Relaxed crystal structures

Cu3O2F2 (P21/c), relaxed in r2SCAN:
{"group": "P2_1/c", "cell": {"a": 5.567, "b": 6.03, "c": 5.291, "beta": 116.07}, "sites": [["Cu", "2a", 0, 0, 0], ["Cu", "4e", 0.4653, 0.1182, 0.7529], ["O", "4e", 0.3202, 0.1274, 0.0269], ["F", "4e", 0.2277, 0.6192, 0.8754]]}

Ce2GdSi2 (P4/mbm), relaxed in r2SCAN:
{"group": "P4/mbm", "cell": {"a": 7.673, "c": 4.383}, "sites": [["Ce", "4g", 0.1768, 0.6768, 0], ["Gd", "2b", 0, 0, 0.5], ["Si", "4h", 0.3875, 0.8875, 0.5]]}
